Relaxed structures: Fm-3m Au(111) on P3121 BeF2(10-10)

13 cells of Au(111) on 4 of BeF2(10-10), with [13-4] along [0001]; the film is strained by +1.6% and −2.8% in the plane and +0.9% along its normal. The learned potential PET-MAD placed the film on the substrate, for up to three pairs of terminations. DFT then relaxed up to 6 Å on each side of the interface, with the rest of the substrate held and the rest of the film rigid, and the same atoms of each slab alone.

The interface (Au65Be60F120), relaxed in r2SCAN+rVV10:
245
Lattice="0 10.1866 0 -9.2256 -5.0933 0 0 0 44.8" pbc="T T F"
F -5.277 0.493 6.523
F -0.664 0.492 6.523
F -5.277 5.586 6.523
F -0.664 5.586 6.523
Be -4.707 1.45 7.376
Be -0.094 1.45 7.376
Be -4.707 6.543 7.376
Be -0.094 6.543 7.376
F -5.302 -2.297 7.706
F -5.302 2.797 7.706
F -0.689 2.797 7.706
F -0.689 7.89 7.706
F -8.145 -3.963 8.293
F -8.145 1.13 8.293
F -3.532 1.13 8.293
F -3.532 6.223 8.293
F -7.257 -1.176 8.847
F -2.644 -1.176 8.847
F -7.257 3.918 8.847
F -2.644 3.918 8.847
Be -5.827 -1.694 9.031
Be -5.827 3.399 9.031
Be -1.214 3.399 9.031
Be -1.214 8.493 9.031
Be -8.124 -0.014 9.35
Be -3.511 -0.013 9.35
Be -8.124 5.08 9.35
Be -3.511 5.08 9.35
F -4.952 -0.528 9.543
F -4.952 4.565 9.543
F -0.339 4.565 9.543
F -0.339 9.658 9.543
F -5.798 -2.839 10.084
F -5.798 2.254 10.084
F -1.186 2.254 10.084
F -1.186 7.347 10.084
F -7.595 0.557 10.677
F -2.982 0.557 10.677
F -7.595 5.651 10.677
F -2.982 5.651 10.677
Be -6.709 -3.381 11.211
Be -6.709 1.712 11.211
Be -2.096 1.712 11.211
Be -2.096 6.806 11.211
F -7.622 -2.227 11.699
F -7.622 2.866 11.699
F -3.009 2.866 11.699
F -3.009 7.96 11.699
F -5.837 1.166 12.362
F -1.224 1.166 12.362
F -5.837 6.26 12.362
F -1.224 6.26 12.362
F -4.993 -1.166 12.849
F -4.993 3.927 12.849
F -0.38 3.927 12.849
F -0.38 9.02 12.849
Be -8.171 -1.698 13.043
Be -3.558 -1.698 13.043
Be -8.171 3.395 13.043
Be -3.558 3.395 13.043
Be -5.864 0 13.384
Be -1.252 0 13.384
Be -5.864 5.093 13.384
Be -1.252 5.093 13.384
F -7.3 -0.532 13.578
F -2.687 -0.531 13.578
F -7.3 4.562 13.578
F -2.687 4.562 13.578
F -8.143 -2.864 14.065
F -8.143 2.229 14.065
F -3.531 2.229 14.065
F -3.531 7.323 14.065
F -5.315 0.532 14.724
F -0.702 0.532 14.724
F -5.315 5.625 14.724
F -0.702 5.625 14.724
Be -9.029 -3.396 15.211
Be -9.029 1.698 15.211
Be -4.416 1.698 15.211
Be -4.416 6.791 15.211
F -5.315 -2.229 15.698
F -5.315 2.864 15.698
F -0.702 2.864 15.698
F -0.702 7.957 15.698
F -8.143 -3.927 16.357
F -8.143 1.166 16.357
F -3.531 1.166 16.357
F -3.531 6.26 16.357
F -7.3 -1.166 16.844
F -2.687 -1.166 16.844
F -7.3 3.927 16.844
F -2.687 3.927 16.844
Be -5.864 -1.698 17.038
Be -5.864 3.395 17.038
Be -1.252 3.395 17.038
Be -1.252 8.489 17.038
Be -8.171 0 17.379
Be -3.558 0 17.379
Be -8.171 5.093 17.379
Be -3.558 5.093 17.379
F -4.993 -0.531 17.573
F -4.993 4.562 17.573
F -0.38 4.562 17.573
F -0.38 9.655 17.573
F -5.837 -2.864 18.06
F -5.837 2.229 18.06
F -1.224 2.229 18.06
F -1.224 7.323 18.06
F -7.621 0.531 18.719
F -3.008 0.531 18.719
F -7.621 5.625 18.719
F -3.008 5.625 18.719
Be -6.723 -3.396 19.206
Be -6.723 1.698 19.206
Be -2.11 1.698 19.206
Be -2.11 6.791 19.206
F -7.621 -2.229 19.693
F -7.621 2.864 19.693
F -3.008 2.864 19.693
F -3.008 7.957 19.693
F -5.837 1.166 20.352
F -1.224 1.166 20.352
F -5.837 6.26 20.352
F -1.224 6.26 20.352
F -4.977 -1.158 20.863
F -4.978 3.934 20.861
F -0.364 3.934 20.86
F -0.365 9.03 20.855
Be -8.157 -1.704 21.045
Be -3.544 -1.702 21.044
Be -8.158 3.393 21.042
Be -3.545 3.39 21.044
Be -5.857 0.008 21.385
Be -1.243 0.007 21.384
Be -5.856 5.101 21.384
Be -1.243 5.099 21.383
F -7.288 -0.536 21.576
F -2.674 -0.536 21.577
F -7.288 4.559 21.575
F -2.675 4.556 21.576
F -8.122 -2.873 22.065
F -8.129 2.224 22.062
F -3.512 2.221 22.065
F -3.507 7.311 22.058
F -5.33 0.574 22.719
F -0.711 0.567 22.717
F -5.324 5.662 22.718
F -0.714 5.66 22.718
Be -9.054 -3.353 23.206
Be -9.062 1.748 23.202
Be -4.442 1.744 23.208
Be -4.437 6.836 23.201
F -5.262 -2.147 23.65
F -0.664 2.943 23.648
F -5.268 2.948 23.662
F -0.676 8.035 23.651
F -8.204 -3.917 24.392
F -8.198 1.178 24.379
F -3.584 1.164 24.384
F -3.576 6.263 24.378
F -7.2 -1.102 24.84
F -2.595 -1.111 24.901
F -7.193 4.009 24.877
F -2.579 3.989 24.875
Be -5.84 -1.865 25.102
Be -8.245 -0.105 25.136
Be -5.835 3.244 25.116
Be -1.219 3.224 25.107
Be -1.225 8.316 25.117
Be -3.641 -0.105 25.169
Be -8.247 5 25.18
Be -3.626 4.991 25.154
F -4.923 -0.668 25.639
F -4.897 4.428 25.646
F -0.284 4.411 25.635
F -0.297 9.507 25.638
F -5.92 -3.081 25.886
F -5.912 2.031 25.909
F -1.287 1.998 25.883
F -1.28 7.089 25.89
Au -7.478 -2.636 28.523
Au -6.785 0.087 28.527
Au -3.895 0.898 28.517
Au -8.866 2.093 28.534
Au -3.203 3.635 28.532
Au -8.146 4.822 28.509
Au -2.53 6.359 28.516
Au -4.615 -1.83 28.567
Au -1.071 1.669 28.555
Au -6.046 2.837 28.566
Au -0.371 4.446 28.593
Au -5.339 5.601 28.559
Au -1.808 9.108 28.561
Au -5.513 1.187 30.947
Au -1.259 7.46 30.944
Au -9.065 -2.334 30.958
Au -6.23 -1.55 30.956
Au -3.387 -0.76 30.975
Au -0.543 0.016 30.953
Au -8.35 0.421 30.971
Au -2.678 1.981 30.953
Au -7.647 3.159 30.957
Au -4.81 3.93 30.961
Au -1.974 4.724 30.966
Au -6.937 5.901 30.96
Au -4.096 6.681 30.96
Au -8.529 -4.048 33.329
Au -7.819 -1.306 33.329
Au -4.981 -0.522 33.329
Au -2.142 0.261 33.329
Au -7.11 1.437 33.329
Au -4.271 2.22 33.329
Au -1.432 3.004 33.329
Au -6.4 4.179 33.329
Au -3.561 4.963 33.329
Au -0.723 5.746 33.329
Au -5.69 6.922 33.329
Au -2.852 7.705 33.329
Au -0.013 8.489 33.329
Au -7.339 -2.873 35.721
Au -4.5 -2.089 35.721
Au -6.629 -0.13 35.721
Au -3.791 0.653 35.721
Au -0.952 1.437 35.721
Au -8.758 1.829 35.721
Au -5.92 2.612 35.721
Au -3.081 3.396 35.721
Au -0.242 4.179 35.721
Au -8.049 4.571 35.721
Au -5.21 5.355 35.721
Au -2.372 6.138 35.721
Au -1.662 8.881 35.721
Au -8.987 -2.49 38.174
Au -6.149 -1.707 38.174
Au -3.31 -0.923 38.174
Au -0.471 -0.14 38.174
Au -8.278 0.252 38.174
Au -5.439 1.036 38.174
Au -2.6 1.819 38.174
Au -7.568 2.995 38.174
Au -4.729 3.778 38.174
Au -1.891 4.562 38.174
Au -6.858 5.737 38.174
Au -4.02 6.521 38.174
Au -1.181 7.304 38.174

The strained slab of Fm-3m Au(111) alone (Au65), relaxed in r2SCAN+rVV10:
65
Lattice="0 10.1866 0 -9.2256 -5.0933 0 0 0 23.04" pbc="T T F"
Au -7.491 -2.61 6.735
Au -4.653 -1.827 6.735
Au -6.782 0.132 6.734
Au -3.943 0.916 6.735
Au -1.104 1.7 6.735
Au -8.911 2.091 6.736
Au -6.072 2.874 6.735
Au -3.233 3.658 6.735
Au -0.395 4.442 6.735
Au -8.201 4.834 6.735
Au -5.362 5.617 6.735
Au -2.524 6.401 6.735
Au -1.814 9.143 6.735
Au -9.104 -2.246 9.156
Au -6.266 -1.463 9.156
Au -3.427 -0.679 9.156
Au -0.588 0.104 9.156
Au -8.394 0.496 9.156
Au -5.556 1.28 9.156
Au -2.717 2.063 9.156
Au -7.685 3.239 9.156
Au -4.846 4.022 9.156
Au -2.008 4.806 9.156
Au -6.975 5.981 9.156
Au -4.137 6.765 9.156
Au -1.298 7.548 9.156
Au -8.595 -3.864 11.524
Au -5.756 -3.081 11.524
Au -7.885 -1.122 11.524
Au -5.046 -0.338 11.524
Au -2.208 0.445 11.524
Au -7.175 1.621 11.524
Au -4.337 2.404 11.524
Au -1.498 3.188 11.524
Au -6.466 4.363 11.524
Au -3.627 5.147 11.524
Au -0.788 5.93 11.524
Au -2.917 7.889 11.524
Au -0.079 8.673 11.524
Au -7.405 -2.689 13.917
Au -4.566 -1.905 13.917
Au -6.695 0.054 13.917
Au -3.857 0.837 13.917
Au -1.018 1.621 13.917
Au -8.824 2.013 13.917
Au -5.986 2.796 13.917
Au -3.147 3.58 13.917
Au -0.308 4.363 13.917
Au -8.115 4.755 13.917
Au -5.276 5.539 13.917
Au -2.437 6.322 13.917
Au -1.728 9.065 13.917
Au -9.053 -2.306 16.37
Au -6.214 -1.523 16.37
Au -3.376 -0.739 16.37
Au -0.537 0.044 16.37
Au -8.343 0.436 16.37
Au -5.505 1.22 16.37
Au -2.666 2.003 16.37
Au -7.634 3.179 16.37
Au -4.795 3.962 16.37
Au -1.956 4.746 16.37
Au -6.924 5.921 16.37
Au -4.085 6.705 16.37
Au -1.247 7.489 16.37

The interface (Au65Be60F120), relaxed in r2SCAN+rVV10:
245
Lattice="0 10.1866 0 -9.2256 -5.0933 0 0 0 44.8" pbc="T T F"
F -8.083 -3.604 6.779
F -8.083 1.489 6.779
F -3.471 1.489 6.779
F -3.471 6.582 6.779
F -6.981 -0.902 6.93
F -2.368 -0.902 6.93
F -6.981 4.192 6.93
F -2.368 4.191 6.93
Be -7.955 0.248 7.501
Be -3.342 0.248 7.501
Be -7.955 5.341 7.501
Be -3.342 5.341 7.501
Be -5.816 -1.48 7.629
Be -5.816 3.613 7.629
Be -1.203 3.613 7.629
Be -1.203 8.706 7.629
F -4.667 -0.577 7.751
F -4.667 4.516 7.751
F -0.054 4.516 7.751
F -0.054 9.609 7.751
F -5.814 -2.707 8.466
F -5.814 2.386 8.466
F -1.202 2.386 8.466
F -1.202 7.479 8.466
F -7.404 0.474 8.984
F -2.792 0.474 8.984
F -7.404 5.567 8.984
F -2.792 5.567 8.984
Be -6.707 -3.388 9.555
Be -6.707 1.706 9.555
Be -2.094 1.706 9.555
Be -2.094 6.799 9.555
F -7.666 -2.278 10.049
F -7.666 2.815 10.049
F -3.054 2.815 10.049
F -3.054 7.909 10.049
F -5.822 1.204 10.723
F -1.209 1.204 10.723
F -5.822 6.297 10.723
F -1.209 6.297 10.723
F -4.992 -1.143 11.179
F -4.992 3.95 11.179
F -0.379 3.95 11.179
F -0.379 9.044 11.179
Be -8.176 -1.7 11.388
Be -3.563 -1.7 11.388
Be -8.176 3.393 11.388
Be -3.563 3.393 11.388
Be -5.865 0.018 11.725
Be -1.253 0.018 11.725
Be -5.865 5.111 11.725
Be -1.253 5.111 11.725
F -7.3 -0.532 11.924
F -2.687 -0.531 11.924
F -7.3 4.562 11.924
F -2.687 4.562 11.924
F -8.143 -2.864 12.411
F -8.143 2.229 12.411
F -3.531 2.229 12.411
F -3.531 7.323 12.411
F -5.315 0.532 13.07
F -0.702 0.532 13.07
F -5.315 5.625 13.07
F -0.702 5.625 13.07
Be -9.029 -3.396 13.557
Be -9.029 1.698 13.557
Be -4.416 1.698 13.557
Be -4.416 6.791 13.557
F -5.315 -2.229 14.044
F -5.315 2.864 14.044
F -0.702 2.864 14.044
F -0.702 7.957 14.044
F -8.143 -3.927 14.703
F -8.143 1.166 14.703
F -3.531 1.166 14.703
F -3.531 6.26 14.703
F -7.3 -1.166 15.19
F -2.687 -1.166 15.19
F -7.3 3.927 15.19
F -2.687 3.927 15.19
Be -5.864 -1.698 15.384
Be -5.864 3.395 15.384
Be -1.252 3.395 15.384
Be -1.252 8.489 15.384
Be -8.171 0 15.725
Be -3.558 0 15.725
Be -8.171 5.093 15.725
Be -3.558 5.093 15.725
F -4.993 -0.531 15.919
F -4.993 4.562 15.919
F -0.38 4.562 15.919
F -0.38 9.655 15.919
F -5.837 -2.864 16.406
F -5.837 2.229 16.406
F -1.224 2.229 16.406
F -1.224 7.323 16.406
F -7.621 0.531 17.065
F -3.008 0.531 17.065
F -7.621 5.625 17.065
F -3.008 5.625 17.065
Be -6.723 -3.396 17.552
Be -6.723 1.698 17.552
Be -2.11 1.698 17.552
Be -2.11 6.791 17.552
F -7.621 -2.229 18.039
F -7.621 2.864 18.039
F -3.008 2.864 18.039
F -3.008 7.957 18.039
F -5.837 1.166 18.698
F -1.224 1.166 18.698
F -5.837 6.26 18.698
F -1.224 6.26 18.698
F -4.993 -1.166 19.185
F -4.993 3.927 19.185
F -0.38 3.927 19.185
F -0.38 9.02 19.185
Be -8.171 -1.698 19.379
Be -3.558 -1.698 19.379
Be -8.171 3.395 19.379
Be -3.558 3.395 19.379
Be -5.864 0 19.719
Be -1.252 0 19.719
Be -5.864 5.093 19.719
Be -1.252 5.093 19.719
F -7.3 -0.532 19.913
F -2.687 -0.531 19.913
F -7.3 4.562 19.913
F -2.687 4.562 19.913
F -8.143 -2.864 20.401
F -8.143 2.229 20.401
F -3.531 2.229 20.401
F -3.531 7.323 20.401
F -5.299 0.527 21.056
F -0.69 0.529 21.056
F -5.3 5.619 21.056
F -0.684 5.618 21.056
Be -9.033 -3.389 21.551
Be -9.027 1.699 21.555
Be -4.417 1.702 21.554
Be -4.418 6.795 21.552
F -5.335 -2.241 22.031
F -5.331 2.848 22.047
F -0.718 2.861 22.029
F -0.72 7.931 22.056
F -8.161 -3.895 22.722
F -8.146 1.2 22.719
F -3.541 1.2 22.722
F -3.546 6.297 22.724
F -7.334 -1.136 23.074
F -2.718 -1.135 23.071
F -7.328 3.955 23.084
F -2.712 3.97 23.087
Be -5.901 -1.654 23.339
Be -1.279 3.448 23.34
Be -5.897 3.435 23.358
Be -1.293 8.525 23.36
Be -8.194 -0.02 23.702
Be -3.589 -0.031 23.7
Be -8.204 5.062 23.699
Be -3.587 5.079 23.713
F -5.046 -0.478 23.834
F -5.039 4.611 23.849
F -0.423 4.617 23.845
F -0.431 9.701 23.846
F -5.986 -2.784 24.41
F -5.961 2.312 24.439
F -1.346 2.306 24.404
F -1.378 7.423 24.457
F -7.604 0.513 25.034
F -2.995 0.517 25.028
F -7.621 5.611 25.03
F -3.011 5.627 25.046
Be -7.228 -3.13 25.2
Be -2.591 1.96 25.187
Be -7.186 1.947 25.259
Be -2.624 7.076 25.256
F -8.127 -2.108 25.61
F -8.116 2.974 25.605
F -3.485 2.986 25.6
F -3.571 8.093 25.57
Au -6.294 1.222 28.137
Au -6.979 -1.508 28.195
Au -4.174 -0.765 28.185
Au -1.337 0.026 28.163
Au -9.149 0.398 28.184
Au -3.469 1.978 28.227
Au -0.65 2.751 28.179
Au -8.443 3.17 28.223
Au -5.594 3.943 28.173
Au -2.743 4.752 28.188
Au -7.712 5.927 28.211
Au -4.906 6.668 28.172
Au -2.017 7.464 28.161
Au -6.473 -3.189 30.61
Au -8.607 -1.24 30.592
Au -5.766 -0.447 30.602
Au -2.932 0.325 30.605
Au -0.095 1.115 30.605
Au -7.895 1.5 30.595
Au -5.067 2.295 30.605
Au -2.221 3.078 30.605
Au -7.188 4.248 30.606
Au -4.348 5.031 30.598
Au -1.509 5.819 30.611
Au -3.638 7.771 30.589
Au -0.806 8.561 30.599
Au -8.071 -2.952 32.972
Au -5.232 -2.168 32.972
Au -7.362 -0.209 32.972
Au -4.523 0.575 32.972
Au -1.684 1.358 32.972
Au -6.652 2.533 32.972
Au -3.813 3.317 32.972
Au -0.975 4.101 32.972
Au -8.781 4.492 32.972
Au -5.942 5.276 32.972
Au -3.103 6.06 32.972
Au -0.265 6.843 32.972
Au -2.394 8.802 32.972
Au -6.881 -1.776 35.364
Au -4.043 -0.993 35.364
Au -1.204 -0.209 35.364
Au -9.01 0.183 35.364
Au -6.172 0.966 35.364
Au -3.333 1.75 35.364
Au -0.494 2.534 35.364
Au -8.301 2.925 35.364
Au -5.462 3.709 35.364
Au -2.623 4.493 35.364
Au -7.591 5.668 35.364
Au -4.752 6.452 35.364
Au -1.914 7.235 35.364
Au -6.401 -3.353 37.817
Au -8.529 -1.393 37.817
Au -5.691 -0.61 37.817
Au -2.852 0.174 37.817
Au -0.013 0.957 37.817
Au -7.82 1.349 37.817
Au -4.981 2.133 37.817
Au -2.143 2.916 37.817
Au -7.11 4.092 37.817
Au -4.271 4.875 37.817
Au -1.433 5.659 37.817
Au -3.562 7.618 37.817
Au -0.723 8.401 37.817
